Relaxed structures from a DFT study of Cl substituting for Ti at the coincidence interface of C54 TiSi2(001) with bcc Ta(110)

They can include metastable forms and reference structures, such as a clean host or a free molecule. Learned potentials proposed many of the starting structures, and made any amorphous part.

A periodic cell (ClSi72Ta60Ti35), relaxed in r2SCAN with the first 33 atoms held:
168
Lattice="7.1153 4.1324 0 -7.2 12.3972 0 -0.6965 -0.1469 22.2986" pbc="T T T"
Ta 2.035 4.507 18.835
Ta 0.564 1.54 19.219
Ta -2.115 6.433 19.221
Ta 0.659 7.025 19.24
Ta 3.507 7.469 19.218
Ta -0.79 9.544 19.167
Ta -2.353 11.867 19.162
Ta -3.794 14.383 19.241
Ta -1.022 14.981 19.207
Ta -0.773 4.052 19.287
Ta 4.842 4.965 19.277
Ta -3.633 8.828 19.296
Ta 0.491 12.584 19.294
Ta 2.095 10.055 19.424
Ta -5.242 11.346 19.424
Si 4.44 3.232 21.324
Si -0.367 5.791 21.334
Si -2.848 10.268 21.32
Si -0.292 11.151 21.319
Si 2.057 1.671 21.457
Si -0.278 2.968 21.527
Ti 2.036 4.512 21.451
Si 4.355 6.055 21.519
Si -3.042 7.256 21.472
Si 2.013 7.353 21.452
Si -0.079 14.169 21.454
Ti -0.282 0.277 21.595
Ti -2.762 4.611 21.595
Ti -0.439 8.493 21.567
Ti -2.695 12.928 21.564
Ti -5.122 8.642 21.68
Si 1.973 9.988 21.915
Si -5.097 11.433 21.916
Si 3.979 3.994 1.298
Si 1.486 5.318 1.289
Ti -0.861 6.706 1.324
Ti -0.875 15.016 1.312
Ti 1.573 2.57 1.392
Si -0.776 3.959 1.378
Si 6.237 5.357 1.374
Ti 3.887 6.745 1.388
Si 1.532 8.116 1.367
Si -0.93 9.452 1.36
Si -0.804 12.282 1.359
Si -3.272 13.607 1.379
Si -3.208 8.125 1.483
Si 3.905 9.456 1.514
Ti -3.161 10.844 1.529
Ti 1.424 10.882 1.513
Si -5.636 12.266 1.519
Si 1.463 13.6 1.467
Ti -0.839 2.592 3.544
Ti 3.922 2.616 3.513
Si 1.583 4.002 3.489
Si 6.337 3.99 3.509
Si -0.895 5.326 3.515
Si 3.866 5.315 3.491
Ti 1.522 6.704 3.473
Si -0.835 8.126 3.499
Ti -0.864 10.871 3.523
Si -0.916 13.621 3.493
Si 1.517 1.227 3.588
Ti -3.217 6.718 3.598
Si 3.934 8.102 3.579
Si 1.489 9.431 3.553
Si -3.255 9.456 3.631
Ti -5.609 10.856 3.597
Si -3.219 12.289 3.582
Si 1.549 12.265 3.592
Ti 0.339 4.63 5.625
Ti 5.085 4.664 5.641
Si 2.73 6.049 5.617
Si 0.315 7.422 5.583
Si 0.366 10.206 5.636
Si -2.057 14.309 5.637
Si 0.376 1.933 5.704
Si -2.08 3.269 5.704
Si 2.691 3.278 5.658
Si -4.438 7.421 5.676
Ti -2.018 8.769 5.743
Ti 2.703 8.787 5.697
Si -4.393 10.186 5.713
Si -2.089 11.529 5.694
Si -6.87 11.552 5.675
Ti -4.454 12.927 5.712
Ti 0.309 12.955 5.66
Si -1.976 6.032 5.765
Si 0.255 6.088 7.594
Si 5.242 3.215 7.748
Ti 0.387 8.85 7.739
Ti 0.371 0.543 7.846
Si 2.734 1.956 7.82
Ti 2.511 4.691 7.795
Si 4.994 6.024 7.781
Si 2.564 7.331 7.813
Ti -4.225 8.774 7.803
Si 2.76 10.243 7.786
Si -4.436 11.512 7.835
Si 0.41 11.568 7.764
Ti -2.075 12.926 7.838
Si 0.199 14.361 7.806
Si 0.168 3.278 7.867
Si -1.879 10.223 7.86
Ti -2.152 4.642 7.979
Si -1.962 7.322 8.02
Si 3.929 3.831 9.579
Si -5.566 9.581 9.637
Ti 0.649 7.038 9.82
Si 2.731 8.79 9.805
Ti 1.33 2.283 9.925
Ti 1.616 11.035 9.938
Ti -3.06 11.081 9.931
Si -0.658 12.102 9.938
Si 6.027 5.361 9.967
Ti 3.771 6.521 9.954
Si -5.453 12.109 10.04
Si -3.451 13.699 10.047
Si -0.923 3.871 10.189
Si -0.63 9.451 10.163
Si -1.894 6.244 10.277
Si -3.419 8.548 10.338
Si 1.82 4.754 10.441
Cl -0.866 14.928 10.855
Ta 4.115 3.547 12.114
Ta 1.333 8.583 12.139
Ta -2.94 4.829 12.171
Ta -0.124 5.497 12.234
Ta -1.452 7.911 12.232
Ta -5.801 9.844 12.165
Ta -1.5 2.417 12.279
Ta -0.155 10.973 12.269
Ta -7.196 12.471 12.335
Ta -4.446 12.879 12.297
Ta -1.704 13.277 12.332
Ta -4.343 7.326 12.4
Ta 1.328 3.08 12.475
Ta 2.712 6.087 12.451
Ta -2.995 10.282 12.454
Ta -0.809 3.973 14.604
Ta 2.06 4.513 14.616
Ta 4.895 5.044 14.565
Ta -2.223 6.418 14.591
Ta 0.614 7.031 14.568
Ta 3.502 7.597 14.607
Ta -0.83 9.454 14.614
Ta 1.991 10.009 14.623
Ta -5.173 11.345 14.614
Ta 0.55 12.479 14.601
Ta -3.723 14.399 14.574
Ta -0.901 14.95 14.618
Ta 0.613 1.446 14.666
Ta -3.72 8.883 14.657
Ta -2.314 11.907 14.668
Ta -1.514 2.432 16.918
Ta 1.296 2.93 16.868
Ta 4.184 3.517 16.87
Ta -2.925 4.935 16.905
Ta -0.109 5.503 16.881
Ta 2.792 6.088 16.85
Ta -1.517 7.941 16.893
Ta 1.333 8.559 16.916
Ta -3.024 10.398 16.926
Ta -0.124 11.001 16.913
Ta -7.314 12.329 16.904
Ta -4.472 12.843 16.929
Ta -1.613 13.454 16.89
Ta -4.405 7.387 16.967
Ta -5.861 9.867 16.96

A slab (ClSi72Ta60Ti35), relaxed in r2SCAN with the first 33 atoms held:
168
Lattice="7.1153 4.1324 0 -7.2 12.3972 0 0 0 33.49" pbc="T T F"
Ta 2.035 4.507 12.971
Ta -0.79 9.544 13.303
Ta -2.353 11.867 13.297
Ta -1.022 14.981 13.343
Ta 0.564 1.54 13.354
Ta 3.406 1.986 13.377
Ta -0.773 4.052 13.422
Ta 4.842 4.965 13.412
Ta -2.115 6.433 13.356
Ta 0.659 7.025 13.376
Ta 3.507 7.469 13.354
Ta -3.633 8.828 13.431
Ta 0.491 12.584 13.43
Ta 2.095 10.055 13.56
Ta -5.242 11.346 13.56
Si 4.44 3.232 15.46
Si -0.367 5.791 15.47
Si -2.848 10.268 15.456
Si -0.292 11.151 15.455
Si 2.057 1.671 15.593
Ti 2.036 4.512 15.587
Si -3.042 7.256 15.608
Si 2.013 7.353 15.588
Si -0.079 14.169 15.589
Si -0.278 2.968 15.663
Ti 6.833 4.409 15.73
Si 4.355 6.055 15.655
Ti -0.439 8.493 15.702
Ti 4.353 8.743 15.731
Ti -2.695 12.928 15.699
Ti 1.993 12.774 15.815
Si 1.973 9.988 16.05
Si -5.097 11.433 16.051
Cl 0.224 7.188 4.688
Ta 1.315 2.962 6.505
Ta 4.174 3.521 6.506
Ta -0.127 5.398 6.463
Ta 2.803 6.005 6.513
Ta 5.607 6.575 6.515
Ta -1.62 7.991 6.498
Ta 1.338 8.601 6.479
Ta 4.144 9.093 6.53
Ta -3.019 10.434 6.535
Ta 2.688 11.542 6.527
Ta -4.448 12.896 6.54
Ta -1.585 13.469 6.536
Ta 1.264 14.013 6.543
Ta -0.181 16.453 6.524
Ta -0.166 11.003 6.56
Ta 0.606 1.455 8.733
Ta 3.459 2.011 8.725
Ta -0.827 3.948 8.73
Ta 2.028 4.507 8.676
Ta 4.885 5.048 8.706
Ta -2.243 6.453 8.736
Ta 0.601 7.007 8.665
Ta 3.454 7.553 8.716
Ta -0.842 9.476 8.736
Ta -2.307 11.936 8.75
Ta -3.705 8.916 8.763
Ta 2.027 10.05 8.779
Ta -5.159 11.376 8.774
Ta 0.561 12.503 8.781
Ta -0.897 14.965 8.758
Ta 1.279 2.933 10.993
Ta 4.162 3.527 11.018
Ta 6.998 4.08 11.049
Ta -0.098 5.497 11.006
Ta 2.779 6.091 10.988
Ta -1.529 7.944 11.032
Ta 4.181 9.072 11.038
Ta -1.604 13.459 11.042
Ta 5.587 6.573 11.053
Ta 1.33 8.551 11.063
Ta -3.012 10.41 11.062
Ta -0.125 10.983 11.058
Ta 2.708 11.531 11.11
Ta -4.467 12.853 11.071
Ta 1.271 14.014 11.114
Si 3.283 3.848 17.728
Si 0.795 5.184 17.733
Ti 0.88 2.427 17.821
Si -1.467 3.823 17.809
Si 5.547 5.214 17.799
Ti -1.554 6.561 17.765
Ti 3.198 6.604 17.824
Si 0.842 7.968 17.815
Si -1.63 9.291 17.815
Si -1.504 12.118 17.803
Si -3.97 13.45 17.812
Ti -1.572 14.861 17.753
Si -3.899 7.97 17.915
Si -6.336 12.113 17.945
Si 0.764 13.441 17.904
Si 3.206 9.311 17.953
Ti -3.861 10.684 17.96
Ti 0.728 10.725 17.96
Ti 3.24 2.464 19.934
Si 5.649 3.846 19.933
Si 0.884 3.861 19.922
Si 3.184 5.173 19.923
Ti 0.826 6.565 19.946
Si -1.607 13.462 19.938
Si 0.837 1.082 19.994
Si -1.59 5.186 19.955
Ti 5.588 6.586 19.959
Si -1.51 7.959 19.964
Si 3.235 7.952 20.015
Si 0.781 9.28 20.02
Ti -1.558 10.706 19.991
Ti 3.187 10.706 20.042
Si -3.907 12.133 20.003
Si 0.844 12.111 20.044
Ti 0.815 14.841 20.021
Si -3.959 9.299 20.063
Si -0.302 1.792 22.075
Si 2.01 3.139 22.053
Ti -0.327 4.524 22.071
Ti 4.413 4.524 22.07
Si 2.089 5.919 22.051
Si -0.395 7.247 22.137
Si 4.383 7.275 22.129
Ti 2.025 8.652 22.137
Si -2.795 11.385 22.124
Si 1.949 11.387 22.144
Ti -5.155 12.775 22.105
Ti -0.398 12.779 22.119
Si -2.747 14.169 22.076
Si -0.454 15.513 22.079
Si -2.658 5.91 22.161
Ti -2.728 8.617 22.163
Si -5.092 10.032 22.152
Si -0.342 9.999 22.158
Si 2.048 1.809 24.207
Si -0.368 3.141 24.215
Si 4.367 3.124 24.208
Ti 2.073 4.52 24.201
Ti 6.794 4.509 24.178
Si -0.139 5.883 24.213
Si 4.481 5.902 24.226
Si -0.402 11.386 24.247
Si -0.343 14.193 24.232
Si -2.893 7.223 24.322
Si 1.992 7.197 24.259
Ti 4.358 8.648 24.342
Si -2.759 10.03 24.277
Si 2.067 10.074 24.284
Si -5.194 11.412 24.276
Ti -2.776 12.812 24.254
Ti 1.981 12.79 24.294
Ti -0.334 8.62 24.396
Si -1.469 6.444 26.054
Si 1.937 8.576 26.234
Si -1.385 3.778 26.344
Si 5.609 5.107 26.338
Si -4.111 13.575 26.32
Ti -1.629 14.822 26.332
Ti 0.808 2.457 26.369
Si 3.251 3.759 26.38
Ti 3.32 6.471 26.395
Si -1.652 9.669 26.401
Ti -3.923 10.828 26.398
Ti 0.81 10.824 26.392
Si -6.382 12.131 26.377
Si -1.428 12.161 26.356
Si 0.745 13.619 26.439
Si 1.167 5.035 26.602
Si -4.33 8.316 26.789

A slab (ClSi72Ta60Ti35), relaxed in r2SCAN with the first 33 atoms held:
168
Lattice="7.1153 4.1324 0 -7.2 12.3972 0 0 0 33.49" pbc="T T F"
Ta 2.035 4.507 12.971
Ta -0.79 9.544 13.303
Ta -2.353 11.867 13.297
Ta -1.022 14.981 13.343
Ta 0.564 1.54 13.354
Ta 3.406 1.986 13.377
Ta -0.773 4.052 13.422
Ta 4.842 4.965 13.412
Ta -2.115 6.433 13.356
Ta 0.659 7.025 13.376
Ta 3.507 7.469 13.354
Ta -3.633 8.828 13.431
Ta 0.491 12.584 13.43
Ta 2.095 10.055 13.56
Ta -5.242 11.346 13.56
Si 4.44 3.232 15.46
Si -0.367 5.791 15.47
Si -2.848 10.268 15.456
Si -0.292 11.151 15.455
Si 2.057 1.671 15.593
Ti 2.036 4.512 15.587
Si -3.042 7.256 15.608
Si 2.013 7.353 15.588
Si -0.079 14.169 15.589
Si -0.278 2.968 15.663
Ti 6.833 4.409 15.73
Si 4.355 6.055 15.655
Ti -0.439 8.493 15.702
Ti 4.353 8.743 15.731
Ti -2.695 12.928 15.699
Ti 1.993 12.774 15.815
Si 1.973 9.988 16.05
Si -5.097 11.433 16.051
Ta 1.315 2.972 6.508
Ta 4.164 3.527 6.511
Ta -0.099 5.486 6.513
Ta 2.75 6.041 6.508
Ta 5.59 6.573 6.518
Ta -1.556 7.956 6.532
Ta 1.312 8.522 6.531
Ta 4.16 9.088 6.517
Ta -2.995 10.424 6.543
Ta -0.142 10.984 6.543
Ta 2.704 11.539 6.54
Ta -4.447 12.887 6.53
Ta -1.579 13.453 6.53
Ta 1.275 14.001 6.538
Ta -0.18 16.454 6.515
Ta 0.606 1.456 8.72
Ta -0.817 3.963 8.71
Ta 2.033 4.507 8.686
Ta 4.883 5.051 8.708
Ta -2.238 6.445 8.747
Ta 0.607 7.007 8.72
Ta 3.46 7.557 8.721
Ta -0.833 9.474 8.749
Ta -2.303 11.934 8.747
Ta -3.742 14.402 8.718
Ta -0.897 14.964 8.743
Ta -3.697 8.911 8.771
Ta 2.022 10.036 8.766
Ta -5.158 11.373 8.764
Ta 0.561 12.497 8.77
Ta 1.278 2.923 10.995
Ta 4.163 3.523 11.012
Ta 6.999 4.079 11.043
Ta -0.097 5.489 11.017
Ta 2.788 6.09 10.993
Ta 5.591 6.574 11.049
Ta -1.533 7.944 11.043
Ta 4.183 9.068 11.049
Ta -1.605 13.463 11.036
Ta 1.333 8.558 11.071
Ta -3.012 10.414 11.061
Ta -0.126 10.993 11.063
Ta 2.705 11.528 11.111
Ta -4.468 12.851 11.069
Ta 1.272 14.013 11.108
Si 3.286 3.849 17.735
Si 0.793 5.176 17.736
Ti 0.88 2.43 17.834
Si -1.466 3.815 17.814
Si 5.544 5.209 17.811
Ti -1.552 6.556 17.756
Ti 3.199 6.598 17.826
Si 0.844 7.964 17.808
Si -1.629 9.295 17.798
Si -1.504 12.127 17.799
Si -3.969 13.458 17.811
Ti -1.571 14.866 17.755
Si -3.895 7.973 17.906
Ti -3.857 10.691 17.95
Si 0.763 13.448 17.909
Si 3.208 9.311 17.952
Ti 0.73 10.732 17.958
Si -6.331 12.114 17.954
Ti 3.226 2.464 19.942
Si 3.184 5.164 19.931
Ti 0.842 6.563 19.941
Si -1.499 7.957 19.927
Si -1.614 13.465 19.942
Si 0.827 1.079 20.013
Si 5.644 3.843 19.95
Si 0.89 3.865 19.954
Si -1.563 5.176 19.95
Ti 5.594 6.578 19.981
Si 3.257 7.945 20.005
Si -3.986 9.309 20.031
Si 0.785 9.285 20.001
Ti -1.561 10.711 19.967
Ti 3.188 10.711 20.035
Si -3.922 12.136 19.995
Ti 0.802 14.841 20.045
Si 0.846 12.116 20.051
Si -0.305 1.763 22.132
Si 1.996 3.107 22.09
Ti -0.331 4.526 22.126
Ti 4.396 4.521 22.092
Si -2.67 5.879 22.119
Si 2.079 5.921 22.085
Si -0.373 7.26 22.09
Si 4.392 7.266 22.138
Ti -2.712 8.665 22.074
Ti 2.037 8.656 22.094
Si -0.327 10.054 22.132
Si -2.802 11.388 22.084
Ti -5.151 12.762 22.118
Ti -0.408 12.775 22.129
Si -2.752 14.179 22.068
Si -0.456 15.527 22.124
Si -5.1 9.989 22.171
Si 1.973 11.392 22.177
Si -2.706 7.325 24.078
Si -0.348 3.112 24.245
Si 4.34 3.111 24.215
Ti 2.03 4.495 24.237
Si 2.005 7.26 24.186
Si -2.744 10.04 24.235
Si 1.896 9.955 24.234
Ti -2.759 12.79 24.204
Si -0.355 14.164 24.238
Si 2.076 1.747 24.261
Ti 6.756 4.485 24.298
Si -0.178 5.941 24.276
Si 4.372 5.909 24.262
Ti -0.377 8.659 24.28
Ti 4.398 8.659 24.321
Si -5.144 11.362 24.256
Si -0.434 11.416 24.325
Ti 2.03 12.723 24.373
Si -3.767 6.51 25.948
Si -1.374 6.856 26.095
Si -6.221 11.97 26.343
Ti -1.615 14.867 26.334
Ti 0.775 2.297 26.378
Si -1.529 3.417 26.353
Si 3.217 3.67 26.418
Si 5.274 5.127 26.412
Ti 2.97 6.603 26.351
Si -1.629 9.566 26.355
Ti 0.819 10.61 26.419
Ti -3.924 10.707 26.411
Si -3.959 13.413 26.373
Si 0.571 13.449 26.406
Si -1.633 12.165 26.453
Si 1.134 4.779 26.705
Si -4.568 8.373 27.196
Cl 1.739 8.364 27.626

A slab (ClSi72Ta60Ti35), relaxed in r2SCAN with the first 33 atoms held:
168
Lattice="7.1153 4.1324 0 -7.2 12.3972 0 0 0 33.49" pbc="T T F"
Ta 2.035 4.507 12.971
Ta -0.79 9.544 13.303
Ta -2.353 11.867 13.297
Ta -1.022 14.981 13.343
Ta 0.564 1.54 13.354
Ta 3.406 1.986 13.377
Ta -0.773 4.052 13.422
Ta 4.842 4.965 13.412
Ta -2.115 6.433 13.356
Ta 0.659 7.025 13.376
Ta 3.507 7.469 13.354
Ta -3.633 8.828 13.431
Ta 0.491 12.584 13.43
Ta 2.095 10.055 13.56
Ta -5.242 11.346 13.56
Si 4.44 3.232 15.46
Si -0.367 5.791 15.47
Si -2.848 10.268 15.456
Si -0.292 11.151 15.455
Si 2.057 1.671 15.593
Ti 2.036 4.512 15.587
Si -3.042 7.256 15.608
Si 2.013 7.353 15.588
Si -0.079 14.169 15.589
Si -0.278 2.968 15.663
Ti 6.833 4.409 15.73
Si 4.355 6.055 15.655
Ti -0.439 8.493 15.702
Ti 4.353 8.743 15.731
Ti -2.695 12.928 15.699
Ti 1.993 12.774 15.815
Si 1.973 9.988 16.05
Si -5.097 11.433 16.051
Ta 1.315 2.972 6.508
Ta 4.163 3.528 6.511
Ta -0.099 5.486 6.513
Ta 2.75 6.041 6.508
Ta 5.59 6.573 6.518
Ta -1.557 7.956 6.533
Ta 1.312 8.522 6.532
Ta 4.16 9.089 6.517
Ta -2.995 10.424 6.543
Ta -0.142 10.984 6.543
Ta 2.704 11.54 6.54
Ta -4.447 12.887 6.53
Ta -1.579 13.453 6.53
Ta 1.275 14.001 6.539
Ta -0.18 16.454 6.515
Ta 0.606 1.456 8.72
Ta -0.817 3.963 8.709
Ta 2.033 4.507 8.686
Ta 4.882 5.051 8.707
Ta -2.239 6.445 8.747
Ta 0.606 7.007 8.721
Ta 3.459 7.557 8.722
Ta -0.834 9.474 8.749
Ta -2.303 11.934 8.748
Ta -3.742 14.402 8.718
Ta -0.898 14.964 8.743
Ta -3.698 8.911 8.772
Ta 2.022 10.036 8.767
Ta -5.159 11.373 8.765
Ta 0.561 12.497 8.771
Ta 1.278 2.922 10.995
Ta 4.162 3.523 11.012
Ta 6.998 4.079 11.043
Ta -0.097 5.489 11.017
Ta 2.787 6.09 10.993
Ta 5.591 6.575 11.048
Ta -1.533 7.944 11.042
Ta 4.183 9.068 11.049
Ta -1.605 13.463 11.037
Ta 1.333 8.558 11.071
Ta -3.013 10.414 11.062
Ta -0.126 10.994 11.063
Ta 2.705 11.528 11.111
Ta -4.469 12.851 11.069
Ta 1.272 14.013 11.109
Si 3.288 3.845 17.738
Si 0.789 5.178 17.74
Ti 0.88 2.429 17.83
Si -1.468 3.812 17.809
Si 5.54 5.209 17.806
Ti -1.556 6.554 17.757
Ti 3.193 6.596 17.825
Si 0.841 7.963 17.815
Si -1.631 9.295 17.8
Si -1.505 12.128 17.804
Si -3.967 13.459 17.818
Ti -1.569 14.866 17.751
Si -3.9 7.972 17.908
Si -6.329 12.116 17.948
Si 0.766 13.45 17.903
Si 3.204 9.304 17.951
Ti -3.856 10.691 17.95
Ti 0.727 10.729 17.955
Si 5.654 3.841 19.943
Si 0.893 3.861 19.947
Si -1.579 5.172 19.945
Si 3.175 5.166 19.936
Si -1.515 7.96 19.933
Si -1.609 13.47 19.942
Si 0.84 1.08 20.001
Ti 3.23 2.467 19.961
Ti 0.836 6.563 19.952
Ti 5.59 6.579 19.971
Si 3.243 7.948 20.014
Si -3.969 9.308 20.034
Si 0.788 9.284 20.006
Ti -1.557 10.705 19.977
Ti 3.194 10.705 20.029
Si -3.909 12.135 19.995
Si 0.831 12.117 20.034
Ti 0.799 14.848 20.032
Si -0.322 1.725 22.096
Si 1.997 3.131 22.116
Ti -0.343 4.526 22.095
Ti 4.414 4.519 22.075
Si -2.658 5.891 22.137
Si 2.077 5.903 22.1
Si -0.396 7.293 22.091
Si 4.38 7.254 22.14
Ti -2.731 8.623 22.11
Ti 2.011 8.627 22.128
Si -5.09 10.033 22.129
Si -0.337 10.006 22.139
Si -2.78 11.385 22.103
Si 1.95 11.388 22.111
Ti -5.139 12.787 22.107
Ti -0.39 12.788 22.121
Si -2.737 14.173 22.084
Si -0.443 15.539 22.142
Si -0.264 3.074 24.139
Si 2.099 1.741 24.245
Si 4.418 3.134 24.22
Si 4.183 5.889 24.178
Si -0.238 5.979 24.177
Si -2.917 7.238 24.205
Si -2.723 10.017 24.233
Si 2.055 10.08 24.24
Si -5.162 11.388 24.23
Si -0.373 11.387 24.247
Ti -2.743 12.778 24.239
Ti 1.935 4.498 24.347
Ti 6.743 4.54 24.33
Si 2.097 7.194 24.305
Ti 2.004 12.777 24.255
Si -0.324 14.167 24.274
Ti -0.286 8.623 24.378
Ti 4.439 8.65 24.376
Si 5.356 6.646 26.021
Si -1.672 6.781 26.107
Si -0.525 4.552 26.154
Si 2.358 8.716 26.187
Si 3.328 3.584 26.317
Ti 0.863 2.379 26.367
Si -1.635 9.589 26.362
Ti -3.898 10.754 26.366
Ti 0.833 10.755 26.393
Si -6.212 12.016 26.368
Si -1.406 12.111 26.353
Si -4.063 13.445 26.366
Si 0.851 13.49 26.447
Ti -1.617 14.754 26.371
Ti 0.9 6.621 26.573
Si -4.137 8.143 26.633
Si 6.106 4.711 27.123
Cl 1.444 6.345 28.738

A slab (Si72Ta60Ti36), relaxed in r2SCAN with the first 33 atoms held:
168
Lattice="7.1153 4.1324 0 -7.2 12.3972 0 0 0 33.49" pbc="T T F"
Ta 2.035 4.507 12.971
Ta -0.79 9.544 13.303
Ta -2.353 11.867 13.297
Ta -1.022 14.981 13.343
Ta 0.564 1.54 13.354
Ta 3.406 1.986 13.377
Ta -0.773 4.052 13.422
Ta 4.842 4.965 13.412
Ta -2.115 6.433 13.356
Ta 0.659 7.025 13.376
Ta 3.507 7.469 13.354
Ta -3.633 8.828 13.431
Ta 0.491 12.584 13.43
Ta 2.095 10.055 13.56
Ta -5.242 11.346 13.56
Si 4.44 3.232 15.46
Si -0.367 5.791 15.47
Si -2.848 10.268 15.456
Si -0.292 11.151 15.455
Si 2.057 1.671 15.593
Ti 2.036 4.512 15.587
Si -3.042 7.256 15.608
Si 2.013 7.353 15.588
Si -0.079 14.169 15.589
Si -0.278 2.968 15.663
Ti 6.833 4.409 15.73
Si 4.355 6.055 15.655
Ti -0.439 8.493 15.702
Ti 4.353 8.743 15.731
Ti -2.695 12.928 15.699
Ti 1.993 12.774 15.815
Si 1.973 9.988 16.05
Si -5.097 11.433 16.051
Ta 1.314 2.972 6.507
Ta 4.163 3.527 6.511
Ta -0.099 5.486 6.513
Ta 2.75 6.041 6.508
Ta 5.59 6.573 6.518
Ta -1.557 7.955 6.532
Ta 1.312 8.522 6.531
Ta 4.16 9.089 6.517
Ta -2.995 10.424 6.543
Ta -0.142 10.983 6.543
Ta 2.704 11.539 6.54
Ta -4.448 12.887 6.529
Ta -1.579 13.453 6.53
Ta 1.275 14.001 6.538
Ta -0.18 16.454 6.515
Ta 0.605 1.456 8.72
Ta -0.817 3.963 8.709
Ta 2.033 4.507 8.686
Ta 4.882 5.051 8.707
Ta -2.239 6.445 8.747
Ta 0.606 7.007 8.72
Ta 3.459 7.557 8.721
Ta -0.834 9.474 8.749
Ta -2.303 11.934 8.748
Ta -3.742 14.402 8.718
Ta -0.898 14.964 8.743
Ta -3.698 8.911 8.771
Ta 2.022 10.036 8.767
Ta -5.159 11.373 8.764
Ta 0.561 12.497 8.77
Ta 1.278 2.922 10.995
Ta 4.162 3.523 11.012
Ta 6.998 4.079 11.043
Ta -0.097 5.489 11.016
Ta 2.787 6.09 10.993
Ta 5.591 6.574 11.049
Ta -1.533 7.944 11.043
Ta 4.183 9.068 11.049
Ta -1.605 13.463 11.037
Ta 1.333 8.558 11.071
Ta -3.012 10.414 11.061
Ta -0.126 10.993 11.063
Ta 2.705 11.528 11.111
Ta -4.469 12.851 11.069
Ta 1.272 14.013 11.108
Si 3.288 3.851 17.744
Si 0.79 5.176 17.742
Ti 0.882 2.434 17.837
Si -1.467 3.808 17.817
Si 5.54 5.212 17.814
Ti -1.561 6.548 17.76
Ti 3.194 6.592 17.829
Si 0.836 7.953 17.811
Si -1.629 9.283 17.801
Si -1.502 12.133 17.794
Si -3.966 13.467 17.815
Ti -1.566 14.874 17.756
Si -3.9 7.972 17.901
Si 3.204 9.298 17.949
Ti -3.85 10.696 17.947
Ti 0.725 10.727 17.949
Si 0.771 13.456 17.899
Si -6.326 12.127 17.951
Si -1.501 7.947 19.937
Si -1.613 13.474 19.939
Si 0.831 1.087 20.017
Ti 3.231 2.47 19.96
Si 5.652 3.849 19.955
Si 0.897 3.865 19.965
Si -1.577 5.166 19.953
Si 3.171 5.166 19.952
Ti 0.841 6.556 19.957
Ti 5.59 6.578 19.991
Si 3.242 7.947 20.013
Si -3.97 9.308 20.025
Si 0.786 9.274 19.993
Ti -1.562 10.706 19.957
Ti 3.192 10.705 20.014
Si -3.909 12.14 19.995
Si 0.832 12.116 20.022
Ti 0.802 14.851 20.028
Si -0.306 1.772 22.144
Si 2.014 3.146 22.125
Ti -0.352 4.52 22.125
Ti 4.423 4.517 22.098
Si -2.683 5.878 22.119
Si 2.055 5.903 22.132
Si -0.393 7.217 22.118
Ti -2.729 8.627 22.094
Ti 2.001 8.63 22.119
Si -5.082 10.037 22.118
Si -0.348 10.011 22.097
Si -2.782 11.379 22.088
Si 1.95 11.389 22.092
Ti -5.133 12.789 22.113
Ti -0.389 12.791 22.105
Si -2.725 14.189 22.082
Si -0.434 15.54 22.142
Si 4.381 7.266 22.153
Si -0.158 3.138 24.226
Si 4.334 5.889 24.188
Si -2.971 7.248 24.156
Si 2.027 10.067 24.228
Si -5.128 11.378 24.238
Si -0.39 11.377 24.217
Ti -2.722 12.771 24.218
Ti 1.982 12.776 24.223
Si -0.31 14.168 24.249
Si 2.151 1.745 24.255
Si 4.411 3.124 24.258
Ti 6.817 4.512 24.326
Si -0.299 5.883 24.282
Si 1.987 7.274 24.27
Ti -0.322 8.636 24.251
Ti 4.357 8.651 24.339
Si -2.691 9.992 24.252
Ti 2.044 4.536 24.369
Si -1.524 2.729 26.07
Si -1.888 6.549 26.068
Si 2.497 8.861 26.278
Si -1.481 12.019 26.306
Ti 0.935 2.272 26.411
Ti 3.194 6.431 26.379
Ti 0.569 7.005 26.384
Si -1.597 9.338 26.397
Ti -3.874 10.646 26.376
Ti 0.765 10.698 26.387
Si -6.157 11.924 26.395
Si -3.957 13.426 26.368
Si 0.811 13.419 26.417
Ti -1.574 14.714 26.357
Si 3.393 3.656 26.478
Si -4.151 8.037 26.539
Si 6.122 4.7 26.978
Si 1.418 4.678 27.107
